Relaxed structures: Pm-3m LaAlO3(110) on Fd-3m Si(110)

3 cells of LaAlO3(110) on 3 of Si(110), with [1-11] along [1-1-2]; the film is strained by +1.7% and +1.7% in the plane and −0.7% along its normal. The learned potential PET-MAD placed the film on the substrate, for up to three pairs of terminations. DFT then relaxed up to 6 Å on each side of the interface, with the rest of the substrate held and the rest of the film rigid, and the same atoms of each slab alone.

The interface (21 Al, 6 H, 21 La, 63 O and 72 Si atoms), relaxed in r2SCAN+rVV10:
183
Lattice="3.8403 5.431 0 -7.6806 5.431 0 0 0 56" pbc="T T F"
H 0.008 2.223 7.028
H -5.749 4.58 7.028
H -1.909 4.58 7.028
H 1.932 4.58 7.028
H -3.832 7.654 7.028
H 0.008 7.654 7.028
Si 0.008 1.355 8.245
Si -5.753 5.451 8.244
Si -1.913 5.451 8.244
Si 1.927 5.451 8.244
Si -3.832 6.786 8.245
Si 0.008 6.786 8.245
Si -3.835 2.723 10.144
Si 0.006 2.723 10.144
Si -5.754 4.077 10.143
Si -1.914 4.077 10.143
Si 1.927 4.077 10.143
Si -3.835 8.154 10.144
Si 0.004 1.359 12.057
Si -5.758 5.435 12.058
Si -1.918 5.435 12.058
Si 1.922 5.435 12.058
Si -3.836 6.79 12.057
Si 0.004 6.79 12.057
Si -3.84 2.716 13.971
Si 0 2.716 13.971
Si -5.76 4.073 13.971
Si -1.92 4.073 13.971
Si 1.92 4.073 13.971
Si -3.84 8.146 13.971
Si 0 1.358 15.892
Si -5.76 5.431 15.892
Si -1.92 5.431 15.892
Si 1.92 5.431 15.892
Si -3.84 6.789 15.892
Si 0 6.789 15.892
Si -3.84 2.716 17.812
Si 0 2.716 17.812
Si -5.76 4.073 17.812
Si -1.92 4.073 17.812
Si 1.92 4.073 17.812
Si -3.84 8.146 17.812
Si 0 1.358 19.732
Si -5.76 5.431 19.732
Si -1.92 5.431 19.732
Si 1.92 5.431 19.732
Si -3.84 6.789 19.732
Si 0 6.789 19.732
Si -3.84 2.716 21.652
Si 0 2.716 21.652
Si -5.76 4.073 21.652
Si -1.92 4.073 21.652
Si 1.92 4.073 21.652
Si -3.84 8.146 21.652
Si 0 1.358 23.572
Si -5.76 5.431 23.572
Si -1.92 5.431 23.572
Si 1.92 5.431 23.572
Si -3.84 6.789 23.572
Si 0 6.789 23.572
Si -1.869 4.046 25.436
Si -3.884 8.167 25.45
Si -3.808 2.735 25.498
Si 0.02 2.672 25.545
Si 1.894 4.102 25.54
Si -1.942 9.479 25.49
Si -1.863 5.513 27.22
Si -3.859 6.675 27.225
Si -5.806 5.366 27.436
Si -0.018 1.366 27.55
Si 1.931 5.409 27.546
Si 0.042 6.866 27.462
Si -1.883 4.455 29.222
Si -3.698 2.934 29.336
Si 2.008 3.737 29.282
Si -3.804 7.695 29.253
Si -2.082 9.378 29.347
Si -0.161 2.854 29.448
O -6.447 4.882 30.686
O 0.642 7.539 30.763
O 2.211 4.256 30.927
La -0.975 0.908 31.797
Al 0.919 3.593 32.102
La -2.324 4.382 32.124
La -3.649 8.213 32.145
O 0.081 5.297 32.224
Al -5.58 5.365 32.17
Al -0.345 7.148 32.2
O -6.093 7.201 32.178
O -4.859 3.552 32.291
O -1.796 6.719 33.226
O -0.469 2.995 33.259
O -4.206 5.832 33.285
O -2.94 2.114 33.445
O -6.906 4.964 33.362
O 2.092 3.996 33.499
Al -1.666 2.613 34.715
O -2.296 4.46 34.715
La 0.283 5.346 34.725
Al -2.958 6.275 34.676
La -6.187 7.188 34.713
O -3.595 8.086 34.731
Al -4.262 9.92 34.746
O -1.031 0.842 34.828
La -4.871 3.554 34.756
O -0.355 3.126 35.989
O -6.765 4.896 36.028
O -4.23 5.806 36.004
O -1.647 6.741 35.979
O -2.941 2.232 36.067
O 2.195 4.008 36.091
La -1.033 0.839 37.365
O -4.874 3.554 37.365
Al 0.887 3.554 37.365
La -2.314 4.459 37.365
Al -5.514 5.365 37.365
O 0.247 5.365 37.365
O -6.154 7.175 37.365
Al -0.393 7.175 37.365
La -3.594 8.08 37.365
O -2.954 2.196 38.691
O -0.393 3.102 38.691
O 2.167 4.007 38.691
O -6.794 4.912 38.691
O -4.234 5.817 38.691
O -1.673 6.722 38.691
O -1.033 0.839 40.016
Al -1.673 2.649 40.016
La -4.874 3.554 40.016
O -2.314 4.459 40.016
La 0.247 5.365 40.016
Al -2.954 6.27 40.016
La -6.154 7.175 40.016
O -3.594 8.08 40.016
Al -4.234 9.89 40.016
O -2.954 2.196 41.342
O -0.393 3.102 41.342
O 2.167 4.007 41.342
O -6.794 4.912 41.342
O -4.234 5.817 41.342
O -1.673 6.722 41.342
La -1.033 0.839 42.667
O -4.874 3.554 42.667
Al 0.887 3.554 42.667
La -2.314 4.459 42.667
Al -5.514 5.365 42.667
O 0.247 5.365 42.667
O -6.154 7.175 42.667
Al -0.393 7.175 42.667
La -3.594 8.08 42.667
O -2.872 2.222 43.903
O 2.248 4.032 43.903
O -4.152 5.843 43.903
O -0.333 3.121 44.06
O -6.733 4.931 44.06
O -1.613 6.742 44.06
O -1.01 0.846 45.325
Al -1.675 2.648 45.322
La -4.907 3.547 45.302
O -2.29 4.467 45.325
La 0.213 5.357 45.302
Al -2.955 6.269 45.322
La -6.187 7.167 45.302
O -3.57 8.088 45.325
Al -4.235 9.889 45.322
O 2.045 3.961 46.437
O -4.356 5.771 46.437
O 0.765 7.581 46.437
O -0.474 3.07 46.827
O -6.875 4.881 46.827
O -1.754 6.691 46.827
Al 1.034 3.607 47.89
Al -5.367 5.417 47.89
Al -0.246 7.227 47.89
La -1.125 0.808 48.02
O -4.969 3.518 48.013
La -2.405 4.429 48.02
O 0.151 5.329 48.013
O -6.249 7.139 48.013
La -3.685 8.049 48.02
O -2.67 2.294 48.962
O 2.45 4.104 48.962
O -3.95 5.915 48.962

The strained slab of Pm-3m LaAlO3(110) alone (21 Al, 21 La and 63 O atoms), relaxed in r2SCAN+rVV10:
105
Lattice="3.8403 5.431 0 -7.6806 5.431 0 0 0 32" pbc="T T F"
O -2.672 2.287 7.055
O 2.449 4.097 7.055
O -3.952 5.908 7.055
La -1.102 0.804 7.973
O -4.962 3.514 8.006
La -2.383 4.425 7.973
O 0.158 5.325 8.006
O -6.242 7.135 8.006
La -3.662 8.046 7.972
Al 1.046 3.602 8.125
Al -5.354 5.412 8.124
Al -0.234 7.222 8.124
O -0.476 3.064 9.164
O -6.877 4.874 9.164
O -1.756 6.685 9.164
O 2.042 3.955 9.581
O -4.359 5.765 9.581
O 0.762 7.575 9.58
O -0.995 0.844 10.674
Al -1.667 2.643 10.687
La -4.899 3.536 10.707
O -2.276 4.465 10.674
La 0.222 5.347 10.707
Al -2.947 6.264 10.687
La -6.179 7.157 10.707
O -3.556 8.086 10.673
Al -4.228 9.884 10.687
O -0.312 3.122 11.937
O -6.712 4.933 11.937
O -1.592 6.743 11.938
O -2.854 2.223 12.112
O 2.267 4.034 12.112
O -4.134 5.844 12.112
La -1.024 0.834 13.35
O -4.865 3.549 13.35
Al 0.896 3.549 13.35
La -2.305 4.454 13.35
Al -5.505 5.359 13.35
O 0.256 5.359 13.35
O -6.145 7.17 13.35
Al -0.384 7.17 13.35
La -3.585 8.075 13.35
O -2.945 2.191 14.675
O -0.384 3.096 14.675
O 2.176 4.002 14.675
O -6.785 4.907 14.675
O -4.225 5.812 14.675
O -1.664 6.717 14.675
O -1.024 0.834 16.001
Al -1.664 2.644 16.001
La -4.865 3.549 16.001
O -2.305 4.454 16.001
La 0.256 5.359 16.001
Al -2.945 6.265 16.001
La -6.145 7.17 16.001
O -3.585 8.075 16.001
Al -4.225 9.885 16.001
O -2.945 2.191 17.326
O -0.384 3.096 17.326
O 2.176 4.002 17.326
O -6.785 4.907 17.326
O -4.225 5.812 17.326
O -1.664 6.717 17.326
La -1.024 0.834 18.652
O -4.865 3.549 18.652
Al 0.896 3.549 18.652
La -2.305 4.454 18.652
Al -5.505 5.359 18.652
O 0.256 5.359 18.652
O -6.145 7.17 18.652
Al -0.384 7.17 18.652
La -3.585 8.075 18.652
O -2.863 2.217 19.888
O 2.257 4.027 19.888
O -4.143 5.838 19.888
O -0.324 3.116 20.045
O -6.724 4.926 20.045
O -1.604 6.737 20.045
O -1.001 0.841 21.31
Al -1.666 2.643 21.307
La -4.898 3.541 21.287
O -2.281 4.462 21.31
La 0.222 5.352 21.287
Al -2.946 6.263 21.307
La -6.178 7.162 21.287
O -3.561 8.082 21.31
Al -4.226 9.884 21.307
O 2.054 3.955 22.422
O -4.347 5.766 22.422
O 0.774 7.576 22.422
O -0.465 3.065 22.812
O -6.866 4.875 22.812
O -1.745 6.686 22.812
Al 1.043 3.601 23.875
Al -5.358 5.412 23.875
Al -0.237 7.222 23.875
La -1.116 0.803 24.005
O -4.96 3.513 23.998
La -2.396 4.423 24.005
O 0.16 5.323 23.998
O -6.24 7.134 23.998
La -3.676 8.044 24.005
O -2.661 2.289 24.947
O 2.459 4.099 24.947
O -3.941 5.91 24.947
